Relaxed point defects in Ge2TeSe (Pm)

Each is one defect in a periodic cell, named by the atoms that it adds and removes. Nearby atoms may have rearranged, and its site needn't be the most stable one. Unless it was free, the lattice is the bulk crystal's, which may come from another functional.

V in place of one Ge atom (Ge23Se12Te12V, atomic moments summing to 2.6 μB), relaxed in HSE06:
48
Lattice="4.7294 -8.0892 -5.8856 4.7294 8.0892 -5.8856 3.3687 0 11.7906" pbc="T T T"
Te 8.898 -0.062 -8.736
Ge 4.787 0.01 -5.92
Ge 8.842 0.331 -5.807
Se 6.293 -6.099 -5.703
Se 6.429 -2.093 -5.72
Se 6.542 1.901 -5.732
Se 6.299 6.103 -5.708
Ge 6.455 -6.046 -3.17
Ge 6.525 -2.06 -3.156
Ge 6.546 2.004 -3.141
Ge 6.471 6.075 -3.149
Te 4.139 -4.07 -2.877
Te 8.469 -4.126 -2.881
Te 4.167 -0.064 -2.866
Te 8.508 -0.092 -2.876
Te 4.223 3.952 -2.837
Te 8.391 4.034 -2.815
Ge 8.59 -4.045 -0.02
Ge 4.212 -3.891 -0.005
Ge 4.22 0.05 -0.001
Ge 8.674 0.017 0.011
Ge 4.345 4.035 0.035
V 12.557 0.039 0.123
Ge 8.288 4.383 0.058
Se 5.888 -5.966 0.203
Se 10.401 -2.075 0.193
Se 5.944 -2.014 0.194
Se 10.457 1.764 0.168
Se 5.979 1.931 0.186
Se 6.128 5.92 0.15
Ge 10.35 1.982 2.706
Ge 6.097 6.044 2.737
Ge 6.03 -6.035 2.784
Ge 10.363 -2.059 2.801
Ge 6.028 -2.029 2.753
Ge 6.047 1.973 2.758
Te 7.993 -4.088 2.999
Te 8.022 -0.09 3.014
Te 3.691 -0.031 3.043
Te 8.017 3.949 3.079
Ge 8.078 -4.031 5.893
Ge 3.729 0.123 5.875
Ge 8.062 4.194 5.919
Se 5.367 -1.926 6.122
Se 5.507 1.997 6.074
Ge 5.503 -1.967 8.696
Ge 5.586 2.007 8.675
Te 3.21 -0.023 9.031

V in place of one Ge atom (Ge23Se12Te12V, charge +3, atomic moments summing to 1.9 μB), relaxed in HSE06:
48
Lattice="4.7294 -8.0892 -5.8856 4.7294 8.0892 -5.8856 3.3687 0 11.7906" pbc="T T T"
Te 8.915 -0.033 -8.751
Ge 4.795 0.008 -5.893
Ge 4.767 4.088 -5.898
Ge 4.702 -4.019 -5.849
Ge 8.935 0.289 -5.79
Se 6.242 -6.115 -5.661
Se 6.442 -2.089 -5.692
Se 6.527 1.923 -5.699
Se 6.305 6.089 -5.703
Ge 6.432 -6.08 -3.169
Ge 6.504 -2.06 -3.154
Ge 6.481 6.021 -3.196
Ge 6.521 1.978 -3.137
Te 4.054 -4.065 -2.869
Te 8.47 -4.127 -2.86
Te 8.504 -0.068 -2.885
Te 4.186 -0.048 -2.879
Te 4.212 3.988 -2.856
Te 8.407 4.06 -2.826
Ge 8.617 -4.044 -0.016
Ge 4.199 -3.894 0.014
Ge 8.654 0.01 0.027
Ge 4.233 0.072 -0.031
Ge 4.351 4.064 0.015
Ge 8.282 4.424 0.04
Se 10.4 -2.022 0.149
Se 5.934 -5.94 0.238
Se 5.918 -2.016 0.19
V 12.525 0.018 0.151
Se 10.443 1.774 0.199
Se 5.995 1.961 0.182
Se 6.104 5.985 0.165
Ge 10.361 -2.062 2.705
Ge 6.006 -2.042 2.722
Ge 10.323 1.947 2.696
Ge 6.078 1.953 2.719
Ge 6.082 6.004 2.736
Ge 6.064 -6.077 2.778
Te 8.031 -0.096 3.01
Te 3.66 -0.018 3.037
Te 7.985 -4.045 3.052
Te 8.048 3.967 3.058
Ge 3.738 0.129 5.895
Se 5.377 -1.916 6.101
Se 5.53 2 6.111
Ge 5.478 -1.976 8.655
Ge 5.604 1.96 8.67
Te 3.19 -0.02 9.077

V in place of one Ge atom (Ge23Se12Te12V, charge -1, atomic moments summing to 3 μB), relaxed in HSE06:
48
Lattice="4.7294 -8.0892 -5.8856 4.7294 8.0892 -5.8856 3.3687 0 11.7906" pbc="T T T"
Te 8.911 -0.085 -8.753
Ge 9.051 0.071 -5.835
Se 6.366 -2.035 -5.749
Se 6.395 1.982 -5.681
Se 6.296 6.023 -5.682
Ge 6.495 -1.993 -3.169
Ge 6.491 -6.069 -3.137
Ge 6.523 2.035 -3.13
Ge 6.515 6.035 -3.134
Te 4.206 -4.108 -2.874
Te 8.418 -4.074 -2.861
Te 8.503 -0.066 -2.879
Te 4.166 4.002 -2.859
Te 4.147 -0.036 -2.819
Te 8.449 4.014 -2.838
Ge 4.361 -4.037 -0.024
Ge 8.43 -3.927 -0.033
Ge 8.656 0.04 0.012
Ge 3.903 0.348 0.012
Ge 4.201 4.155 0.031
Ge 8.339 4.365 0.034
Se 6.07 -6.139 0.148
Se 6.103 -2.22 0.097
V 12.594 -0.014 0.126
Se 10.309 -2.005 0.171
Se 10.5 1.747 0.174
Se 1.659 1.905 0.176
Se 5.784 2.05 0.222
Se 6.048 5.987 0.216
Ge 6.096 -2.067 2.632
Ge 10.378 1.981 2.705
Ge 6.115 -6.086 2.752
Ge 10.322 -2.007 2.81
Ge 6.006 2.04 2.79
Ge 6.106 6.072 2.862
Te 3.747 -0.064 3.038
Te 7.975 -0.034 3.023
Te 8.024 3.963 3.046
Te 8.034 -4.108 3.054
Ge 8.054 -3.929 5.901
Ge 3.783 0.101 5.873
Ge 7.982 0.148 5.908
Ge 8.054 4.106 5.919
Se 5.475 -2.045 6.115
Se 5.524 1.941 6.063
Ge 5.589 2.018 8.638
Ge 5.566 -2.002 8.696
Te 3.266 -0.051 9.049

V in place of one Ge atom (Ge23Se12Te12V, charge -3, atomic moments summing to 2 μB), loosely relaxed in HSE06:
48
Lattice="4.7294 -8.0892 -5.8856 4.7294 8.0892 -5.8856 3.3687 0 11.7906" pbc="T T T"
Te 9.03 -0.051 -9.006
Ge 9.044 0.028 -5.843
Se 6.393 -5.905 -5.694
Se 6.317 2.037 -5.657
Ge 4.602 4.006 -5.677
Se 6.394 5.843 -5.656
Se 6.288 -1.952 -5.625
Ge 6.458 -5.97 -3.12
Ge 6.563 2.061 -3.135
Ge 6.427 6.107 -3.103
Ge 6.328 -2.054 -3.045
Te 8.441 -0.012 -3.024
Te 4.192 -4.157 -2.875
Te 8.451 -4.002 -2.838
Te 4.158 0.038 -2.771
Te 4.139 4.024 -2.79
Te 8.602 3.951 -2.713
Se 11.019 1.341 -0.235
Ge 8.793 0.164 -0.116
V 0.367 -0.041 0
Ge 3.368 0.328 0.029
Ge 4.347 -4.156 0.083
Ge 8.283 -3.866 0.113
Se 6.093 -2.284 0.095
Se 6.035 -6.195 0.174
Se 10.158 -2.094 0.233
Ge 4.282 4.197 0.174
Se 5.98 2.227 0.277
Se 5.991 6.108 0.307
Ge 8.216 3.601 0.366
Ge 9.836 2.081 1.909
Ge 6.01 -2.071 2.633
Ge 10.396 -1.955 2.803
Ge 6.013 2.093 2.825
Ge 6.118 -6.087 2.862
Ge 6.083 6.15 2.882
Te 3.753 -0.058 2.97
Te 7.996 0.04 3.017
Te 8.035 -4.064 3.061
Te 7.933 4.093 3.221
Ge 3.955 -0.037 5.852
Ge 7.883 -3.689 6.025
Ge 7.887 0.12 5.981
Se 5.569 1.923 5.993
Se 5.66 -2.037 6.085
Ge 5.538 2.042 8.528
Ge 5.645 -1.964 8.611
Te 3.451 -0.065 8.953

V in place of one Ge atom (Ge23Se12Te12V, charge +2, atomic moments summing to 0.6 μB), loosely relaxed in HSE06:
48
Lattice="4.7294 -8.0892 -5.8856 4.7294 8.0892 -5.8856 3.3687 0 11.7906" pbc="T T T"
Te 8.921 -0.042 -8.789
Ge 4.785 0.005 -5.892
Ge 4.747 4.097 -5.908
Se 6.416 -2.097 -5.687
Ge 8.904 0.296 -5.739
Se 6.521 1.918 -5.708
Se 6.275 6.101 -5.726
Se 6.2 -6.149 -5.65
Ge 6.47 6.051 -3.197
Ge 6.448 -6.078 -3.145
Ge 6.507 -2.053 -3.139
Ge 6.528 2 -3.13
Te 4.087 -4.059 -2.867
Te 8.466 -4.125 -2.855
Te 4.174 -0.062 -2.885
Te 8.505 -0.076 -2.893
Te 4.219 3.979 -2.854
Te 8.391 4.054 -2.831
Ge 8.594 -4.055 -0.01
Ge 4.203 -3.887 0.036
Ge 8.665 0.011 0.039
Ge 4.222 0.054 -0.017
Ge 4.337 4.047 0.015
Se 10.405 -2.02 0.139
Ge 8.274 4.416 0.052
Se 5.927 -2.013 0.196
V 12.516 0.009 0.167
Se 10.48 1.743 0.189
Se 5.975 1.945 0.166
Se 6.102 5.961 0.167
Se 5.913 -5.948 0.255
Ge 10.354 -2.058 2.707
Ge 6.027 -2.028 2.741
Ge 6.055 1.957 2.719
Ge 10.345 1.975 2.701
Ge 6.058 -6.044 2.812
Ge 6.072 6.006 2.753
Te 7.995 -4.055 3.041
Te 8.03 -0.09 2.994
Te 3.674 -0.025 3.052
Te 8.035 3.949 3.053
Ge 3.729 0.124 5.886
Ge 8.04 -4.016 5.951
Se 5.362 -1.919 6.11
Se 5.512 2.001 6.105
Ge 5.486 -1.977 8.681
Ge 5.599 1.976 8.675
Te 3.186 -0.021 9.126

V in place of one Ge atom (Ge23Se12Te12V, charge -2, atomic moments summing to 2.6 μB), relaxed in HSE06:
48
Lattice="4.7294 -8.0892 -5.8856 4.7294 8.0892 -5.8856 3.3687 0 11.7906" pbc="T T T"
V 9.4 -0.062 -11.656
Te 8.972 -0.064 -8.77
Se 6.496 1.924 -5.877
Se 6.314 -1.939 -5.663
Ge 9 0.133 -5.736
Se 6.42 6.021 -5.661
Ge 6.506 1.978 -3.365
Ge 6.528 -6.072 -3.165
Ge 6.474 -1.926 -3.066
Ge 6.515 5.991 -3.11
Te 4.261 -4.089 -2.865
Te 8.477 0.028 -2.856
Te 8.433 -4.008 -2.823
Te 4.114 0.011 -2.812
Te 8.39 3.938 -2.801
Te 4.182 4.022 -2.768
Ge 8.613 0.78 -0.074
Ge 7.981 3.297 -0.101
Ge 4.304 -4.047 -0.001
Ge 8.655 -3.917 0.038
Ge 3.89 0.183 -0.013
Se 10.572 -2.19 0.138
Se 5.938 -2.128 0.12
Se 10.911 1.736 0.14
Ge 4.072 4.33 0.149
Se 6.048 -6.103 0.241
Se 1.741 1.893 0.197
Se 5.612 2.205 0.285
Se 5.909 6.119 0.309
Ge 6.06 -2.002 2.654
Ge 10.415 -2.041 2.69
Ge 10.495 1.959 2.671
Ge 6.166 -6.065 2.804
Ge 5.962 2.094 2.847
Te 7.947 0.013 2.911
Ge 6.086 6.087 2.86
Te 8.038 -4.029 3.055
Te 3.762 -0.076 3.086
Te 7.991 4.019 3.072
Ge 8.014 0.125 5.787
Ge 7.889 -3.756 5.935
Ge 3.905 -0.024 5.886
Ge 8.007 4.157 5.909
Se 5.646 -2.012 6.051
Se 5.515 2.009 6.089
Ge 5.565 -2.013 8.553
Ge 5.574 2.064 8.678
Te 3.324 -0.054 9.047

Cr in place of one Ge atom (CrGe23Se12Te12, charge +4, atomic moments summing to 2 μB), loosely relaxed in r2SCAN+rVV10:
48
Lattice="4.7294 -8.0892 -5.8856 4.7294 8.0892 -5.8856 3.3687 0 11.7906" pbc="T T T"
Te 8.987 0.08 -8.754
Ge 4.79 -4.012 -5.864
Ge 4.744 0.047 -5.884
Ge 9.015 0.005 -5.903
Se 6.499 -2.016 -5.689
Se 6.429 2.007 -5.704
Se 6.363 -6.091 -5.525
Ge 6.562 -2.022 -3.153
Ge 6.49 2.024 -3.166
Ge 6.474 5.991 -3.148
Cr 6.273 -6.067 -2.976
Te 8.315 -4.198 -2.856
Te 8.501 0.042 -2.877
Te 4.133 3.991 -2.855
Te 4.235 -4.109 -2.834
Te 4.189 -0.032 -2.84
Te 8.44 4.033 -2.842
Se 6.032 -6.077 0.039
Ge 4.294 -3.974 0.013
Ge 8.541 -4.023 -0.039
Ge 4.236 0.07 0.019
Ge 8.586 0.071 -0.014
Ge 8.507 4.144 0.016
Se 10.276 -2.039 0.124
Ge 12.751 0.046 0.088
Ge 4.221 4.059 0.051
Se 1.684 -2.038 0.217
Se 5.971 -2.021 0.179
Se 5.973 1.994 0.205
Se 10.278 2.036 0.166
Se 5.956 6.019 0.218
Ge 6.117 -6.052 2.644
Ge 10.292 -2.068 2.656
Ge 6.064 -2.023 2.713
Ge 10.299 2.002 2.714
Ge 6.039 1.991 2.75
Ge 5.997 6.023 2.797
Te 8.056 -3.993 3.047
Te 8.028 -0.021 3.048
Te 3.457 0.048 3.085
Te 7.961 3.994 3.051
Ge 3.769 0.04 5.944
Ge 8.079 4.075 5.918
Se 5.48 -1.992 6.101
Se 5.512 1.977 6.07
Ge 5.576 -1.982 8.629
Ge 5.585 1.975 8.61
Te 3.217 -0.05 8.94

Cr in place of one Ge atom (CrGe23Se12Te12, charge +2, atomic moments summing to 2 μB), loosely relaxed in r2SCAN+rVV10:
48
Lattice="4.7294 -8.0892 -5.8856 4.7294 8.0892 -5.8856 3.3687 0 11.7906" pbc="T T T"
Te 8.969 0.028 -8.755
Ge 9.003 0.022 -5.888
Ge 4.744 4.083 -5.896
Ge 4.746 -4.009 -5.837
Se 6.44 -2.044 -5.703
Se 6.425 1.979 -5.715
Se 6.373 -6.085 -5.52
Ge 6.498 2.024 -3.159
Ge 6.493 -2.014 -3.148
Ge 6.494 6.032 -3.149
Cr 6.289 -6.082 -2.961
Te 4.191 -0.034 -2.863
Te 8.477 -0.036 -2.878
Te 4.186 4.015 -2.863
Te 8.469 4.031 -2.865
Te 8.324 -4.163 -2.822
Te 4.205 -4.119 -2.837
Se 6.014 -6.094 0.019
Ge 8.527 -3.979 -0.009
Ge 4.255 -3.944 0.019
Ge 4.236 0.076 0.013
Ge 8.569 0.079 -0.002
Ge 4.228 4.066 0.04
Ge 8.507 4.156 0.009
Se 10.276 -2.031 0.145
Ge 12.767 0.048 0.085
Se 10.267 2.003 0.146
Se 1.718 -2.057 0.185
Se 5.959 -2.044 0.162
Se 5.967 1.987 0.191
Se 5.969 6.014 0.223
Ge 6.085 -6.055 2.674
Ge 10.282 -2.074 2.687
Ge 6.066 -2.036 2.715
Ge 6.037 1.997 2.748
Ge 10.282 2.006 2.709
Ge 6.048 6.044 2.805
Te 8.026 -0.032 3.022
Te 8.02 3.984 3.031
Te 8.027 -4.059 3.057
Te 3.554 0.06 3.103
Ge 8.076 0.059 5.902
Ge 3.782 0.072 5.953
Se 5.471 -2.003 6.086
Se 5.516 1.998 6.075
Ge 5.553 -1.969 8.631
Ge 5.595 2.019 8.618
Te 3.268 -0.031 8.947

Cr in place of one Ge atom (CrGe23Se12Te12, atomic moments summing to 3.3 μB), loosely relaxed in r2SCAN+rVV10:
48
Lattice="4.7294 -8.0892 -5.8856 4.7294 8.0892 -5.8856 3.3687 0 11.7906" pbc="T T T"
Te 9.022 0.011 -8.758
Ge 9.01 0.044 -5.876
Ge 4.73 4.104 -5.863
Se 6.421 -2.082 -5.74
Se 6.425 1.965 -5.68
Ge 6.479 -2.039 -3.177
Ge 6.513 6.06 -3.15
Cr 6.357 -6.074 -3.141
Ge 6.501 2.016 -3.118
Te 4.257 -4.133 -2.803
Te 8.365 -4.14 -2.833
Te 8.483 -0.064 -2.843
Te 4.168 -0.042 -2.836
Te 4.197 4.014 -2.843
Te 8.467 4.021 -2.804
Ge 8.514 -4.002 -0.018
Ge 4.215 -3.915 0.018
Ge 8.591 0.051 0
Ge 4.232 4.097 0.047
Ge 8.471 4.199 0.05
Se 10.276 -2.079 0.142
Ge 4.179 0.133 0.051
Se 1.674 2 0.067
Se 5.986 -6.132 0.162
Se 1.744 -2.105 0.163
Se 5.927 -2.026 0.18
Se 5.943 1.991 0.214
Se 10.302 1.95 0.168
Se 6.007 5.992 0.227
Ge 6.011 -6.062 2.718
Ge 10.29 -2.071 2.715
Ge 6.047 -2.006 2.719
Ge 10.348 1.996 2.725
Ge 6.008 2.012 2.786
Ge 6.064 6.038 2.835
Te 8.013 -4.055 3.024
Te 8.022 -0.019 3.048
Te 3.601 0.044 3.066
Te 8.024 3.96 3.068
Ge 8.057 -7.962 5.88
Ge 8.1 -4.031 5.851
Ge 3.751 0.121 5.923
Ge 8.057 0.064 5.906
Se 5.443 -2.003 6.102
Se 5.499 2 6.068
Ge 5.536 -1.965 8.662
Ge 5.576 2.041 8.672
Te 3.281 -0.034 8.914

Cr in place of one Ge atom (CrGe23Se12Te12, charge -2, atomic moments summing to 3.4 μB), relaxed in r2SCAN+rVV10:
48
Lattice="4.7294 -8.0892 -5.8856 4.7294 8.0892 -5.8856 3.3687 0 11.7906" pbc="T T T"
Te 8.958 -0.029 -9.072
Ge 9.021 0.046 -5.913
Se 6.532 5.561 -5.831
Se 6.498 -5.88 -5.673
Se 6.289 -1.986 -5.675
Se 6.32 1.906 -5.721
Ge 6.55 6.063 -3.277
Ge 6.553 -5.962 -3.125
Ge 6.447 -1.972 -3.11
Ge 6.494 2.044 -3.134
Te 4.215 -4.116 -2.88
Te 8.49 -3.999 -2.861
Te 8.449 -0.024 -2.934
Te 4.198 4.047 -2.873
Te 4.174 0.002 -2.751
Te 8.491 3.961 -2.848
Ge 4.313 -4.097 0.017
Ge 8.302 -3.841 0.035
Ge 8.407 0.07 0.02
Ge 8.347 3.899 0.041
Ge 4.34 4.172 0.021
Se 6.006 -2.205 0.139
Cr 0.984 -0.189 0.132
Ge 3.619 0.3 0.088
Se 6.097 2.222 0.118
Se 6.055 -6.212 0.204
Se 10.096 -1.994 0.184
Se 10.114 1.955 0.19
Se 6.024 6.14 0.189
Ge 6.03 -2.041 2.695
Ge 10.335 -1.957 2.735
Ge 10.318 1.987 2.744
Ge 6.062 2.101 2.681
Ge 6.105 -6.11 2.767
Ge 6.122 6.127 2.798
Te 8.021 -4.073 3.032
Te 7.96 -0.024 3.024
Te 8.051 4.02 3.021
Te 3.797 -0.036 3.053
Ge 3.893 -0.021 5.909
Ge 8.007 3.877 5.893
Ge 7.927 -3.792 5.95
Ge 7.848 0.034 5.973
Se 5.61 -2.079 6.076
Se 5.518 1.936 6.064
Ge 5.566 2.038 8.604
Ge 5.616 -1.963 8.657
Te 3.343 -0.034 9.181

Cr in place of one Ge atom (CrGe23Se12Te12, charge -1, atomic moments summing to 3.9 μB), relaxed in r2SCAN+rVV10:
48
Lattice="4.7294 -8.0892 -5.8856 4.7294 8.0892 -5.8856 3.3687 0 11.7906" pbc="T T T"
Te 8.913 -0.056 -8.752
Ge 4.773 0.007 -5.905
Ge 8.831 0.258 -5.86
Cr 4.671 -7.909 -5.793
Se 6.54 1.869 -5.751
Se 6.449 -2.064 -5.724
Se 6.294 6.116 -5.701
Ge 6.494 -6.025 -3.169
Ge 6.528 1.994 -3.168
Ge 6.514 -2.04 -3.147
Ge 6.472 6.081 -3.126
Te 4.141 -4.074 -2.867
Te 8.489 -4.099 -2.867
Te 4.172 -0.061 -2.847
Te 8.492 -0.08 -2.848
Te 4.204 3.95 -2.841
Te 8.415 4.021 -2.814
Ge 8.541 -4.063 0.008
Ge 4.179 -3.896 0.002
Ge 8.653 0.005 0.014
Ge 4.197 0.068 0.032
Ge 4.321 4.041 0.041
Se 10.468 1.727 0.141
Ge 8.301 4.326 0.063
Se 6.135 5.919 0.105
Se 5.859 -5.998 0.171
Se 10.344 -2.167 0.167
Se 5.927 -2.02 0.203
Se 5.972 1.937 0.212
Se 1.727 2.112 0.165
Ge 6.005 -6.063 2.75
Ge 10.338 1.98 2.678
Ge 6.084 6.069 2.708
Ge 10.348 -2.06 2.778
Ge 6.017 -2.027 2.763
Ge 6.025 1.997 2.791
Te 7.993 -4.099 3.013
Te 8.015 -0.077 3.029
Te 3.697 -0.04 3.052
Te 8.008 3.968 3.082
Ge 8.117 -4.025 5.88
Ge 3.698 0.088 5.939
Ge 8.034 4.241 5.943
Se 5.366 -1.966 6.123
Se 5.481 1.969 6.083
Ge 5.495 -1.972 8.694
Ge 5.566 2.001 8.677
Te 3.218 -0.028 9.009

Cr in place of one Ge atom (CrGe23Se12Te12, charge +1, atomic moments summing to 2.6 μB), loosely relaxed in r2SCAN+rVV10:
48
Lattice="4.7294 -8.0892 -5.8856 4.7294 8.0892 -5.8856 3.3687 0 11.7906" pbc="T T T"
Te 8.959 -0.016 -8.764
Ge 8.991 0.015 -5.9
Ge 4.743 4.115 -5.893
Ge 4.747 -3.993 -5.833
Se 6.448 -2.054 -5.729
Se 6.429 1.98 -5.707
Se 6.377 -6.079 -5.511
Ge 6.49 -2.001 -3.158
Ge 6.499 6.054 -3.157
Ge 6.51 2.023 -3.148
Cr 6.289 -6.078 -2.918
Te 8.484 -0.056 -2.855
Te 4.185 -0.042 -2.856
Te 4.197 4.016 -2.86
Te 8.478 4.03 -2.863
Te 8.323 -4.156 -2.809
Te 4.211 -4.11 -2.829
Se 6.01 -6.117 -0.062
Ge 8.512 -3.968 0.006
Ge 4.24 -3.92 0.003
Ge 4.227 0.087 0.035
Ge 8.577 0.059 -0.004
Ge 4.217 4.068 0.032
Ge 8.503 4.166 0.014
Ge 12.762 0.089 0.07
Se 10.284 1.983 0.126
Se 1.731 -2.073 0.163
Se 10.276 -2.056 0.152
Se 5.97 -2.046 0.158
Se 5.951 1.977 0.207
Se 5.969 5.998 0.223
Ge 6.068 -6.049 2.627
Ge 10.281 -2.081 2.719
Ge 6.077 -2.03 2.716
Ge 10.307 2.01 2.7
Ge 6.017 2.003 2.769
Ge 6.057 6.054 2.808
Te 8.04 -0.026 3.036
Te 8.029 3.972 3.025
Te 7.993 -4.095 3.072
Te 3.577 0.054 3.085
Ge 3.772 0.085 5.937
Ge 8.074 0.066 5.909
Se 5.463 -2.016 6.084
Se 5.508 1.997 6.092
Ge 5.541 -1.957 8.637
Ge 5.6 2.024 8.637
Te 3.278 -0.023 8.944

Cr in place of one Ge atom (CrGe23Se12Te12, charge +1, atomic moments summing to 2.7 μB), relaxed in HSE06:
48
Lattice="4.7294 -8.0892 -5.8856 4.7294 8.0892 -5.8856 3.3687 0 11.7906" pbc="T T T"
Te 8.958 0.001 -8.766
Ge 8.994 0.013 -5.899
Ge 4.749 4.111 -5.89
Ge 4.747 -3.997 -5.829
Se 6.437 -2.056 -5.714
Se 6.428 1.978 -5.7
Se 6.375 -6.078 -5.475
Ge 6.5 -2.009 -3.154
Ge 6.518 2.021 -3.151
Ge 6.511 6.058 -3.158
Cr 6.301 -6.078 -2.899
Te 4.183 -0.038 -2.86
Te 8.482 -0.049 -2.869
Te 4.195 4.011 -2.867
Te 8.476 4.022 -2.868
Te 8.333 -4.161 -2.838
Te 4.216 -4.133 -2.827
Se 5.992 -6.12 -0.059
Ge 8.509 -3.977 -0.01
Ge 4.237 -3.916 0.006
Ge 4.225 0.091 0.039
Ge 8.576 0.062 -0.004
Ge 4.221 4.07 0.03
Ge 8.51 4.164 0.019
Se 10.281 1.98 0.135
Se 1.726 -2.073 0.17
Se 10.263 -2.061 0.157
Se 5.96 -2.039 0.159
Se 5.942 1.981 0.216
Se 5.97 5.997 0.231
Ge 6.07 -6.048 2.611
Ge 10.288 -2.085 2.713
Ge 6.069 -2.016 2.71
Ge 10.304 2.01 2.701
Ge 6.026 2.003 2.769
Ge 6.054 6.041 2.805
Te 8.036 -0.026 3.033
Te 8.025 3.974 3.019
Te 7.984 -4.089 3.063
Te 3.586 0.062 3.065
Ge 3.769 0.091 5.925
Ge 8.081 0.066 5.914
Ge 8.044 -7.989 5.959
Se 5.46 -2.01 6.102
Se 5.503 1.995 6.092
Ge 5.552 -1.96 8.644
Ge 5.61 2.025 8.63
Te 3.267 -0.027 8.935

Cr in place of one Ge atom (CrGe23Se12Te12, atomic moments summing to 3.3 μB), relaxed in HSE06:
48
Lattice="4.7294 -8.0892 -5.8856 4.7294 8.0892 -5.8856 3.3687 0 11.7906" pbc="T T T"
Te 9.027 0.041 -8.751
Ge 9.013 0.043 -5.875
Ge 4.743 4.099 -5.86
Se 6.417 -2.08 -5.724
Se 6.425 1.96 -5.672
Ge 6.479 -2.05 -3.169
Ge 6.514 6.069 -3.154
Cr 6.363 -6.064 -3.124
Ge 6.501 2.018 -3.119
Te 8.364 -4.155 -2.868
Te 8.48 -0.056 -2.858
Te 4.166 -0.033 -2.852
Te 4.189 4.004 -2.853
Te 4.259 -4.157 -2.795
Te 8.46 4.016 -2.817
Ge 8.509 -4.01 -0.037
Ge 4.212 -3.914 0.019
Ge 4.177 0.126 0.035
Ge 8.59 0.055 0.007
Ge 4.233 4.097 0.032
Se 1.674 2.005 0.056
Ge 8.473 4.194 0.052
Se 5.968 -6.126 0.183
Se 1.739 -2.103 0.167
Se 10.264 -2.084 0.15
Se 5.919 -2.025 0.188
Se 5.921 1.993 0.225
Se 10.3 1.95 0.178
Se 6 5.991 0.238
Ge 6.021 -6.062 2.722
Ge 10.302 -2.073 2.714
Ge 6.045 -2.001 2.725
Ge 10.348 1.996 2.73
Ge 6.027 2.012 2.787
Ge 6.072 6.029 2.829
Te 8.009 -4.047 3.022
Te 3.597 0.072 3.036
Te 8.019 -0.024 3.05
Te 8.022 3.966 3.066
Ge 8.069 -7.956 5.877
Ge 8.106 -4.034 5.855
Ge 3.747 0.124 5.905
Ge 8.069 0.06 5.909
Se 5.433 -1.997 6.12
Se 5.5 1.997 6.08
Ge 5.551 -1.971 8.673
Ge 5.583 2.036 8.68
Te 3.284 -0.049 8.904

Cr in place of one Ge atom (CrGe23Se12Te12, charge -1, atomic moments summing to 3.9 μB), relaxed in HSE06:
48
Lattice="4.7294 -8.0892 -5.8856 4.7294 8.0892 -5.8856 3.3687 0 11.7906" pbc="T T T"
Te 8.997 -0.03 -8.721
Ge 9.042 0.053 -5.891
Ge 4.797 4.061 -5.863
Se 6.322 -5.969 -5.837
Se 6.401 -2.058 -5.713
Se 6.465 1.913 -5.685
Cr 6.375 -6.07 -3.176
Ge 6.503 -2.055 -3.152
Ge 6.57 6.037 -3.182
Ge 6.514 1.989 -3.115
Te 8.431 -4.117 -2.856
Te 4.219 3.978 -2.852
Te 4.185 -4.094 -2.786
Te 8.491 -0.074 -2.843
Te 4.167 -0.043 -2.844
Te 8.454 3.986 -2.775
Ge 8.537 -3.977 -0.056
Ge 4.081 -3.799 0.021
Ge 8.653 -0.002 0.001
Ge 4.268 4.061 0.049
Se 6.024 -6.197 0.086
Se 1.833 -2.204 0.141
Ge 4.163 0.119 0.06
Ge 8.384 4.32 0.06
Se 10.316 -2.088 0.161
Se 5.849 -1.956 0.209
Se 10.4 1.862 0.159
Se 5.922 1.981 0.233
Se 6.061 5.932 0.232
Ge 6.038 -6.079 2.642
Ge 10.339 -2.07 2.749
Ge 10.372 1.977 2.734
Ge 5.977 -1.966 2.777
Ge 6.016 2.003 2.802
Ge 6.062 6.007 2.848
Te 7.967 -4.05 3.016
Te 3.66 -0.004 3.039
Te 8.014 -0.042 3.038
Te 8.046 3.943 3.07
Ge 8.04 -3.981 5.838
Ge 7.937 -7.764 5.878
Ge 8.084 0.026 5.918
Ge 3.687 0.184 5.902
Se 5.4 -1.991 6.125
Se 5.467 2.033 6.076
Ge 5.553 -2.005 8.686
Ge 5.563 2.039 8.684
Te 3.267 -0.023 8.917

Cr in place of one Ge atom (CrGe23Se12Te12, charge +4, atomic moments summing to 2 μB), relaxed in HSE06:
48
Lattice="4.7294 -8.0892 -5.8856 4.7294 8.0892 -5.8856 3.3687 0 11.7906" pbc="T T T"
Te 8.984 0.075 -8.75
Ge 4.791 -4.014 -5.852
Ge 4.747 0.047 -5.881
Ge 9.018 0.003 -5.895
Se 6.496 -2.016 -5.68
Se 6.426 2.01 -5.702
Se 6.357 -6.086 -5.509
Ge 6.574 -2.023 -3.154
Ge 6.503 2.023 -3.172
Ge 6.478 5.978 -3.152
Cr 6.262 -6.062 -2.956
Te 8.318 -4.187 -2.86
Te 8.505 0.049 -2.879
Te 4.129 3.989 -2.86
Te 4.221 -4.093 -2.827
Te 4.187 -0.026 -2.843
Te 8.438 4.036 -2.84
Se 6.03 -6.078 0.041
Ge 4.296 -3.976 0.02
Ge 8.543 -4.02 -0.046
Ge 4.238 0.068 0.024
Ge 8.594 0.07 -0.015
Ge 8.506 4.141 0.024
Se 10.276 -2.039 0.119
Ge 12.754 0.051 0.101
Ge 4.218 4.058 0.062
Se 1.679 -2.035 0.224
Se 5.971 -2.021 0.173
Se 5.969 1.997 0.21
Se 10.275 2.038 0.172
Se 5.951 6.019 0.222
Ge 6.127 -6.052 2.632
Ge 10.296 -2.081 2.643
Ge 6.073 -2.03 2.7
Ge 6.042 1.983 2.746
Ge 10.312 1.999 2.711
Ge 5.996 6.023 2.792
Te 8.063 -3.987 3.039
Te 8.027 -0.024 3.043
Te 7.952 3.991 3.047
Te 3.45 0.027 3.081
Ge 3.762 0.042 5.94
Ge 8.078 4.075 5.921
Se 5.468 -1.987 6.108
Se 5.505 1.977 6.063
Ge 5.575 -1.969 8.623
Ge 5.596 1.97 8.59
Te 3.215 -0.05 8.93
